Relaxed crystal structures

BiCuPdS3 (P212121), relaxed in r2SCAN:
{"group": "P2_12_12_1", "cell": {"a": 4.981, "b": 7.69, "c": 12.779}, "sites": [["Bi", "4a", 0.0724, 0.1201, 0.128], ["Cu", "4a", 0.0239, 0.1192, 0.4371], ["Pd", "4a", 0.0046, 0.6311, 0.7507], ["S", "4a", 0.2279, 0.6342, 0.9148], ["S", "4a", 0.2292, 0.1261, 0.9114], ["S", "4a", 0.2433, 0.3801, 0.7039]]}

BiCuPtS3 (P212121), relaxed in r2SCAN:
{"group": "P2_12_12_1", "cell": {"a": 4.951, "b": 7.755, "c": 12.642}, "sites": [["Bi", "4a", 0.0901, 0.1191, 0.1307], ["Cu", "4a", 0.0226, 0.119, 0.4389], ["Pt", "4a", 0.0049, 0.6324, 0.7496], ["S", "4a", 0.2342, 0.6357, 0.9127], ["S", "4a", 0.2392, 0.1266, 0.9109], ["S", "4a", 0.2379, 0.3809, 0.704]]}

CuPtSbS3 (P212121), relaxed in r2SCAN:
{"group": "P2_12_12_1", "cell": {"a": 4.917, "b": 7.646, "c": 12.597}, "sites": [["Cu", "4a", 0.024, 0.1185, 0.4392], ["Pt", "4a", 0.0076, 0.6321, 0.7491], ["Sb", "4a", 0.0691, 0.124, 0.1316], ["S", "4a", 0.2337, 0.1302, 0.9131], ["S", "4a", 0.2374, 0.6304, 0.9131], ["S", "4a", 0.2445, 0.3797, 0.7054]]}

CuPdSbS3 (P212121), relaxed in r2SCAN:
{"group": "P2_12_12_1", "cell": {"a": 5.013, "b": 7.557, "c": 12.714}, "sites": [["Cu", "4a", 0.0266, 0.1184, 0.4361], ["Pd", "4a", 0.0059, 0.6303, 0.7508], ["Sb", "4a", 0.0417, 0.1241, 0.1278], ["S", "4a", 0.2203, 0.1284, 0.9134], ["S", "4a", 0.2284, 0.6295, 0.9161], ["S", "4a", 0.2491, 0.379, 0.7054]]}

CuNiSbS3 (P212121), relaxed in r2SCAN:
{"group": "P2_12_12_1", "cell": {"a": 4.907, "b": 7.44, "c": 12.326}, "sites": [["Cu", "4a", 0.0201, 0.1209, 0.4366], ["Ni", "4a", 0.0081, 0.6291, 0.7488], ["Sb", "4a", 0.0458, 0.1275, 0.1331], ["S", "4a", 0.2146, 0.1253, 0.9094], ["S", "4a", 0.223, 0.6296, 0.9075], ["S", "4a", 0.2191, 0.3768, 0.7045]]}

BiCuPdSe3 (P212121), relaxed in r2SCAN:
{"group": "P2_12_12_1", "cell": {"a": 5.129, "b": 8.055, "c": 13.435}, "sites": [["Bi", "4a", 0.0873, 0.1216, 0.1325], ["Cu", "4a", 0.0295, 0.1146, 0.4392], ["Pd", "4a", 0.0069, 0.6342, 0.7503], ["Se", "4a", 0.2333, 0.6332, 0.9142], ["Se", "4a", 0.2284, 0.133, 0.9123], ["Se", "4a", 0.2463, 0.3823, 0.7026]]}
